Relaxed structures: amorphous La50Si28Pb22 oxide

A learned potential made each cell by melting and quenching, and DFT then relaxed it at 0 K.

A cell of the glass, with its volume free (La20O61Pb9Si11), relaxed in r2SCAN+rVV10:
101
Lattice="11.7201 0 0 0 11.7201 0 0 0 11.7201" pbc="T T T"
O 7.725 3.732 0.001
O 2.416 7.152 0.104
La 4.824 11.635 0.164
O 6.066 6.55 0.258
O 1.001 0.252 0.41
Si 0.824 7.432 0.378
La 10.896 1.456 1.131
O 5.638 9.409 1.348
O 9.193 8.857 1.374
Si 8.352 3.428 1.461
O 9.928 3.92 1.478
O 3.986 4.458 1.483
Pb 3.334 2.353 1.633
O 1.202 3.078 1.638
Pb 1.741 10.271 1.648
Pb 8.276 11.156 1.743
O 8.387 1.869 1.872
O 0.594 7.377 1.99
La 7.567 7.137 2.227
La 2.716 6.161 2.55
O 7.7 4.464 2.571
O 3.922 11.02 2.645
Si 4.688 9.546 2.662
O 10.333 11.182 2.723
O 3.652 8.317 2.803
La 10.612 8.748 3.019
Si 1.058 3.032 3.282
O 11.367 2.287 3.632
O 2.433 2.212 3.731
O 9.61 6.644 3.665
O 8.163 8.979 3.842
O 1.032 4.542 3.902
Pb 6.049 4.22 4.07
La 9.854 4.409 4.061
O 5.586 9.587 4.062
O 6.506 6.398 4.223
O 7.536 11.514 4.397
O 1.347 10.487 4.535
Si 7.115 9.978 4.596
La 11.187 0.075 4.822
O 3.394 6.134 4.768
La 3.254 0.097 5.126
Pb 1.423 8.325 5.293
O 7.785 3.526 5.366
Pb 2.696 4.279 5.724
O 10.569 9.649 5.812
La 5.165 7.38 5.917
La 8.845 7.574 5.887
O 1.411 1.339 6.028
O 7.045 9.466 6.126
O 5.063 1.011 6.209
La 7.376 1.293 6.251
O 3.237 8.978 6.324
O 9.835 5.302 6.394
O 10.614 1.339 6.741
O 0.125 3.616 6.884
Si 0.369 1.984 7.059
O 7.146 6.884 7.061
O 4.944 5.191 7.2
O 0.309 8.215 7.377
Si 10.844 9.363 7.438
Si 10.589 4.465 7.582
La 7.352 4.657 7.609
O 2.416 5.547 7.727
O 3.184 11.102 7.844
Si 3.489 9.51 7.863
O 8.226 0.101 8.045
O 9.443 8.718 7.959
O 4.963 8.948 8.232
O 6.554 2.521 8.361
O 9.497 3.529 8.364
Si 3.854 5.142 8.41
O 11.326 10.577 8.41
La 4.468 1.381 8.547
La 7.196 9.755 8.482
O 0.786 1.64 8.6
O 11.178 5.424 8.736
La 10.12 0.88 9.139
O 3.806 3.66 9.094
O 2.558 8.877 9.055
La 1.198 6.896 9.153
O 4.093 6.15 9.665
O 7.195 5.536 9.796
O 5.834 11.41 9.844
La 1.563 10.968 9.995
Pb 7.345 1.601 10.298
O 6.976 8.249 10.291
O 2.994 1.048 10.381
Pb 1.573 2.865 10.379
O 10.906 2.526 10.778
La 9.951 4.736 10.82
La 4.432 8.199 10.844
Si 7.288 6.764 10.85
Pb 9.81 9.157 10.962
La 5.302 4.383 11.195
O 0.005 6.319 11.245
O 5.443 2.105 11.27
O 9.668 11.465 11.342
O 0.424 8.908 11.465
O 3.194 10.089 11.534
O 8.671 6.635 11.676

A cell of the glass, with its volume free (La20O61Pb9Si11), relaxed in r2SCAN+rVV10:
101
Lattice="11.8154 0 0 0 11.8154 0 0 0 11.8154" pbc="T T T"
O 11.699 11.496 0.14
O 11.544 4.334 0.448
La 5.54 9.854 0.367
La 6.933 2.699 0.624
Pb 3.234 6.946 0.584
O 7.811 10.306 0.588
O 5.403 0.662 0.759
O 8.834 1.133 1
La 11.02 2.062 1.029
La 1.772 10.185 1.302
O 9.871 7.112 1.403
O 5.506 7.762 1.392
O 7.483 4.948 1.738
O 3.967 10.843 2.103
Si 5.007 0.279 2.29
O 10.563 9.511 2.334
O 1.197 1.528 2.426
La 0.024 5.484 2.516
O 9.891 3.939 2.6
O 1.98 7.878 2.563
Si 9.866 8.082 2.717
La 8.669 11.206 2.72
O 2.178 4.681 2.84
Si 8.338 4.298 2.974
La 6.618 7.034 3.04
O 4.57 1.584 3.125
O 6.339 11.551 3.093
O 10.659 0.791 3.206
O 7.716 2.835 3.385
O 8.417 8.464 3.375
Si 0.432 0.642 3.581
O 1.031 10.955 3.583
Pb 3.273 6.357 3.784
O 10.725 7.333 3.888
La 2.744 2.687 3.987
O 8.225 5.403 4.201
La 0.694 8.863 4.648
O 11.57 4.382 4.66
Pb 4.052 10.126 4.894
O 8.608 0.27 5.044
O 0.656 1.449 4.983
La 6.344 1.569 4.983
La 9.972 2.489 5.025
O 5.363 8.275 4.976
O 1.414 6.437 5.077
O 5.242 3.547 5.331
Si 0.848 4.997 5.663
O 2.123 4.038 5.88
O 3.456 1.357 6.009
La 9.327 7.487 5.97
O 2.444 9.057 6.107
O 7.981 2.789 6.269
La 6.966 4.869 6.255
O 4.685 6.166 6.439
Si 5.447 7.612 6.498
O 11.274 8.491 6.538
O 8.757 9.777 6.478
Si 9.031 11.393 6.477
O 5.307 11.302 6.565
O 7.046 7.306 6.7
O 10.633 11.663 6.779
O 0.204 5.37 7.123
Si 4.266 0.603 7.191
O 10.842 2.985 7.244
O 9.382 5.302 7.297
La 0.97 1.261 7.401
La 3.954 3.821 7.435
Pb 2.4 7.137 7.378
O 8.111 0.226 7.675
O 4.789 8.534 7.682
Si 10.733 4.536 7.788
O 5.195 1.67 8.01
Pb 6.626 10.131 8.197
O 3.148 11.805 8.18
Pb 10.85 9.772 8.306
O 6.284 4.227 8.402
O 2.238 2.681 8.619
La 7.815 2.458 8.679
O 1.12 8.345 9.089
O 0.571 11.479 9.244
O 3.458 5.16 9.325
O 11.018 4.533 9.383
La 3.021 9.833 9.37
O 5.132 10.656 9.995
Pb 5.456 5.276 10.218
O 10.727 7.331 10.235
La 1.438 4.101 10.269
La 4.445 1.216 10.356
O 6.855 1.248 10.414
Si 0.503 7.645 10.441
Si 0.837 0.264 10.745
O 0.613 1.874 10.844
O 8.424 3.567 10.834
O 1.36 6.387 10.948
Pb 8.588 11.795 10.917
O 2.388 11.626 11.113
O 4.997 3.324 11.205
La 9.722 5.347 11.254
O 0.572 8.77 11.639
O 3.354 8.952 11.567
Pb 10.172 9.196 11.756

A cell of the glass, with its volume free (La20O60Pb8Si11), relaxed in r2SCAN+rVV10:
99
Lattice="11.7733 0 0 0 11.7733 0 0 0 11.7733" pbc="T T T"
O 3.526 7.566 0.102
O 5.421 4.432 0.305
La 3.225 10.003 0.253
O 9.73 3.482 0.417
Pb 10.172 5.605 0.387
La 5.859 6.635 0.568
O 1.928 0.168 0.679
La 6.273 0.343 0.778
O 9.15 9.019 0.901
O 4.78 10.696 1.646
La 10.769 1.922 1.748
O 1.274 2.513 1.702
O 10.574 11.17 1.739
La 3.662 3.915 1.809
O 6.879 2.404 1.865
Si 2.098 1.146 1.979
Si 9.259 10.217 1.995
O 3.666 1.497 2.256
O 7.948 11.145 2.287
O 1.793 5.542 2.469
O 2.453 9.491 2.454
O 10.855 4.718 2.626
O 4.896 6.152 2.632
O 11.518 7.234 2.894
Si 0.301 5.688 3.105
O 1.489 0.324 3.262
Pb 9.294 7.311 3.328
La 3.071 7.44 3.318
La 0.345 9.902 3.349
Si 6.533 2.728 3.414
O 9.644 9.491 3.472
O 5.155 3.582 3.702
La 4.036 11.235 3.836
O 10.762 1.98 4.056
O 7.67 3.696 4.079
O 6.212 1.311 4.202
O 5.996 10.191 4.553
Pb 7.769 11.472 4.573
O 0.441 5.326 4.701
La 6.022 5.702 4.734
O 1.42 8.298 4.847
La 9.878 3.908 4.894
O 4.489 7.398 5.149
O 2.279 3.437 5.292
La 0.871 1.373 5.468
O 9.607 6.403 5.506
O 3.133 0.754 5.645
O 0.659 10.623 5.726
Si 1.223 4.489 5.885
La 4.557 2.577 6.055
O 7.285 7.536 6.068
Si 1.641 9.311 6.085
O 3.214 9.744 6.122
O 4.779 4.854 6.47
La 5.605 9.226 6.522
O 11.758 3.638 6.553
Si 8.502 6.669 6.695
O 9.094 2.921 6.897
O 1.742 5.586 6.947
O 7.782 5.174 6.957
Pb 3.702 6.59 7.197
O 5.486 11.581 7.199
O 1.004 8.758 7.48
O 6.514 2.853 7.633
Si 7.894 3.69 7.689
O 0.319 0.97 7.823
Pb 3.32 11.726 7.803
O 9.222 7.214 8.037
O 3.767 2.163 8.238
La 11.744 6.708 8.307
La 11.48 10.654 8.265
La 10.73 2.783 8.658
O 9.301 0.569 8.822
La 6.767 0.716 8.849
O 6.768 9.475 8.807
O 8.412 3.753 9.229
O 11.659 4.75 9.583
La 4.529 3.712 9.728
O 2.205 6.856 9.657
O 4.206 8.791 9.659
O 4.806 6.221 9.971
Si 5.689 9.507 10.018
O 10.948 7.928 10.1
O 1.136 10.644 10.082
Si 3.645 7.307 10.249
La 8.606 8.201 10.27
Si 9.606 0.261 10.41
Pb 1.455 1.121 10.417
O 9.984 10.431 10.368
O 5.281 11.019 10.463
O 5.948 2.032 10.571
O 10.901 1.178 10.837
O 2.817 3.727 11.209
O 8.283 0.628 11.251
Pb 1.345 5.32 11.252
O 6.38 8.722 11.251
La 7.562 3.514 11.499
O 8.018 6.084 11.526
Pb 11.625 9.396 11.599

A cell of the glass, with its volume free (La20O61Pb9Si11), relaxed in r2SCAN+rVV10:
101
Lattice="11.8608 0 0 0 11.8608 0 0 0 11.8608" pbc="T T T"
O 9.417 7.197 0.311
O 1.468 3.285 0.351
O 1.691 11.755 0.351
La 4.102 10.914 0.498
Si 10.864 6.467 0.618
Pb 5.093 7.001 0.606
O 0.083 7.677 0.725
O 3.253 5.758 0.843
O 8.152 4.002 1.15
Pb 3.455 3.451 1.256
La 11.339 3.433 1.606
O 4.138 8.586 1.916
O 5.772 11.452 1.948
Si 1.187 11.757 1.894
Pb 7.153 9.825 1.989
O 10.634 5.868 2.15
La 2.075 7.464 2.104
La 8.13 6.168 2.161
O 0.067 10.644 2.186
O 9.076 10.774 2.198
O 0.608 1.318 2.483
Si 7.952 3.112 2.511
O 9.25 2.162 2.583
O 5.935 6.279 2.616
La 10.495 8.892 2.587
O 2.629 11.343 2.673
O 6.465 2.539 2.794
O 1.483 5.139 3.048
La 10.22 0.29 3.608
O 8.074 4.282 3.694
O 0.436 8.004 3.817
O 3.569 6.363 4.113
O 9.041 7.4 4.054
La 5.117 8.195 4.23
O 6.703 9.929 4.202
La 6.075 0.627 4.252
O 11.259 3.462 4.268
Si 2.514 5.136 4.312
Si 2.737 11.281 4.341
La 5.669 4.505 4.429
O 3.255 3.692 4.539
La 11.38 5.909 4.635
O 10.303 10.07 4.74
O 1.201 11.568 4.826
O 3.647 0.64 4.894
La 1.128 2.106 4.891
O 3.216 9.821 4.876
O 8.292 0.744 4.963
O 6.831 6.46 5.28
La 9.278 3.072 5.546
Si 8.425 6.86 5.503
O 1.647 5.473 5.641
La 0.369 9.55 5.82
O 5.987 2.636 5.915
O 9.332 5.565 5.862
La 8.259 10.263 6.068
O 10.909 1.22 6.251
O 8.35 8.003 6.648
O 4.638 5.267 6.69
O 4.782 8.252 6.69
O 6.226 11.401 6.741
O 11.621 7.415 6.761
O 1.43 2.778 7.018
La 3.941 3.081 7.116
Pb 4.259 10.469 7.208
La 2.815 6.847 7.254
O 11.62 4.891 7.463
Si 10.655 0.326 7.63
Pb 6.13 6.658 7.623
O 11.508 10.796 7.578
O 8.796 3.111 7.704
O 9.051 11.785 7.767
La 7.209 1.475 7.911
Si 1.019 3.96 8.005
Si 11.363 6.453 8.036
O 2.408 4.764 8.302
O 2.465 9.005 8.761
O 10.007 6.368 8.877
O 5.352 2.465 9.031
O 10.966 1.108 9.057
O 2.901 1.752 9.124
O 0.724 6.808 9.09
O 0.5 3.6 9.495
O 3.919 6.945 9.45
La 9.845 3.798 9.632
Si 3.449 8.424 9.979
Si 4.135 2.165 10.102
Pb 8.365 7.246 10.055
Pb 0.533 8.874 10.123
O 8.106 2.073 10.215
O 7.964 5.139 10.322
La 0.996 1.529 10.548
O 4.573 9.465 10.48
La 1.973 5.303 10.705
O 3.788 3.608 10.828
Pb 9.466 0.514 10.909
O 4.418 1.069 11.246
Pb 6.708 3.557 11.228
O 2.383 8.159 11.236
O 11.318 5.243 11.549
O 10.741 2.177 11.585

A cell of the glass, with its volume free (La20O63Pb9Si12), relaxed in r2SCAN+rVV10:
104
Lattice="11.8526 0 0 0 11.8526 0 0 0 11.8526" pbc="T T T"
O 6.674 8.902 0.1
O 1.735 0.712 0.183
O 4.746 6.313 0.2
O 8.768 0.109 0.258
O 3.718 8.884 0.557
O 0.345 5.777 0.879
O 9.531 4.252 1.076
O 0.958 8.764 1.131
O 11.24 0.547 1.339
Pb 3.809 4.41 1.299
La 10.657 8.095 1.338
Si 0.88 1.301 1.439
O 0.698 2.896 1.408
O 8.146 7.194 1.378
O 6.101 4.199 1.525
O 7.006 1.779 1.867
La 5.524 7.861 2.024
La 2.476 9.993 2.234
La 7.895 11.307 2.343
Si 6.057 2.886 2.549
O 9.788 9.871 2.522
O 4.456 2.484 2.598
O 1.551 0.644 2.785
O 5.802 10.134 2.811
La 8.535 5.407 2.872
La 0.205 4.636 3.149
O 4.066 5.694 3.176
O 10.476 6.609 3.254
O 3.53 8.195 3.508
O 9.222 0.558 3.692
La 11.233 11.288 3.675
O 6.855 6.945 3.819
O 6.636 3.495 3.954
O 1.531 6.433 3.963
Si 3.117 6.707 4.067
O 1.005 9.64 4.064
Pb 3.129 1.642 4.291
O 9.951 3.881 4.258
Si 5.439 10.753 4.281
O 3.816 11.01 4.323
O 6.349 0.233 4.583
O 1.367 3.125 4.672
La 8.227 2.011 5.057
Pb 11.605 7.733 5.068
La 5.847 5.45 5.295
Pb 7.804 8.399 5.291
O 5.885 9.709 5.461
O 3.653 6.563 5.614
O 11.507 0.523 5.76
Si 9.948 4.424 5.82
Pb 2.829 9.446 5.77
O 8.444 4.998 6.071
O 11.237 5.38 6.066
O 8.931 0.308 6.588
La 0.756 2.455 6.726
O 6.754 7.214 6.726
O 10.449 10.018 6.702
O 10.168 3.085 6.761
Si 10.465 11.618 6.777
O 7.064 2.037 7.195
La 6.632 11.418 7.151
O 5.438 4.901 7.446
O 4.05 10.391 7.541
O 1.155 7.411 7.62
O 2.338 0.715 7.711
O 2.741 3.852 7.954
La 3.423 6.186 7.963
O 10.882 0.383 8.249
O 9.607 7.272 8.204
La 7.706 5.988 8.326
Si 3.57 11.703 8.339
Pb 11.323 5.922 8.413
O 4.99 0.645 8.492
La 5.393 2.919 8.596
La 9.091 1.987 8.679
O 0.773 9.911 8.724
Si 1.215 8.393 8.955
O 8.028 10.841 8.993
La 10.09 9.44 9.124
O 0.785 2.83 9.426
Si 2.225 3.601 9.5
O 5.145 6.87 9.485
O 2.713 8.1 9.549
La 0.826 0.251 9.755
O 9.142 4.091 9.793
O 3.163 11.388 9.928
O 7.157 1.828 10.095
O 0.177 7.737 10.056
O 3.369 2.674 10.232
O 2.104 5.072 10.194
Pb 4.61 9.196 10.337
O 5.897 4.457 10.409
Si 5.662 6.016 10.752
Pb 6.963 11.518 10.757
O 10.514 1.699 10.935
O 7.252 6.532 10.89
O 10.955 10.933 10.975
O 9.222 8.357 11.131
La 11.271 4.061 11.393
Pb 3.897 0.998 11.555
La 7.748 3.376 11.696
La 1.993 7.11 11.741
Si 10.332 0.326 11.79
Si 7.857 7.817 11.76

A cell of the glass, with its volume free (La20O61Pb9Si11), relaxed in r2SCAN+rVV10:
101
Lattice="11.6536 0 0 0 11.6536 0 0 0 11.6536" pbc="T T T"
O 0.171 3.987 0.005
O 10.036 2.066 0.203
O 6.576 5.627 0.282
Si 8.639 9.534 0.39
O 7.1 8.977 0.5
O 9.326 4.801 0.6
Si 5.046 6.005 0.611
Si 5.481 9.212 0.579
O 4.875 7.654 0.713
O 0.145 10.855 0.684
La 3.516 0.367 0.767
Pb 6.521 2.201 0.861
La 2.537 4.086 1.126
O 1.689 1.839 1.486
O 1.326 6.228 1.651
La 11.429 8.641 1.709
O 5.067 10.253 1.739
La 9.947 0.384 1.887
Pb 8.131 6.439 1.898
O 9.277 9.758 1.881
O 4.521 5.415 2.028
O 4.688 2.017 2.136
O 7.552 0.722 2.196
Pb 3.017 7.391 3.004
Pb 0.018 5.344 3.267
O 10.408 7.232 3.333
O 2.749 11.192 3.334
Pb 8.618 3.121 3.448
O 2.623 3.992 3.549
La 5.669 0.278 3.641
O 0.366 9.85 3.625
O 10.828 1.382 3.732
O 7.314 5.157 3.666
La 1.718 1.879 3.811
La 5.01 4.146 4.032
O 1.273 6.757 4.439
Si 1.687 10.521 4.36
O 6.786 2.357 4.552
O 4.116 6.535 4.726
O 4.069 1.729 5.147
O 5.857 10.295 5.335
O 1.225 0.065 5.385
O 9.318 3.774 5.446
La 11.271 8.284 5.405
O 2.112 9.322 5.407
Pb 8.504 5.983 5.461
Pb 2.386 5.361 5.862
La 10.689 0.901 5.982
La 4.304 8.685 6.134
O 0.692 2.847 6.169
Pb 7.855 10.821 6.208
O 5.328 4.458 6.485
O 10.614 10.36 6.595
Si 4.049 1.374 6.718
La 7.294 2.92 6.817
O 0.123 6.097 6.807
O 6.419 6.859 6.774
O 8.278 8.716 6.823
O 3.605 11.537 7.152
Si 5.296 5.782 7.416
O 3.058 2.484 7.506
O 3.892 6.604 7.493
O 5.412 1.6 7.607
Si 1.421 2.518 7.587
La 10.493 4.13 7.626
O 8.251 4.943 7.56
O 9.325 1.918 7.686
Si 7.092 8.046 7.736
La 1.422 10.513 7.7
O 0.049 8.41 7.896
O 5.813 8.973 8.005
O 0.815 1.104 8.121
Si 0.169 6.843 8.258
O 3.181 9.196 8.296
O 7.668 11.126 8.432
O 0.975 3.547 8.744
O 5.652 5.451 8.955
O 10.462 6.361 9.042
La 9.628 9.338 9.001
La 5.233 11.021 8.993
O 7.797 7.63 9.109
O 1.411 6.524 9.262
O 7.046 3.046 9.458
La 4.71 3.195 9.542
O 11.495 10.581 9.716
La 8.514 1.316 9.785
La 3.468 7.639 9.798
O 9.804 3.662 9.938
La 7.929 5.367 9.865
La 0.861 1.821 10.582
O 2.118 11.322 10.6
O 5.405 1.008 10.84
O 4.772 9.653 10.842
O 2.979 2.544 10.903
Si 0.86 10.315 10.966
Pb 0.015 6.357 11.136
O 8.741 10.874 11.129
O 3.977 5.43 11.171
O 1.323 8.774 11.225
O 9.627 8.4 11.378
Si 10.215 3.663 11.526
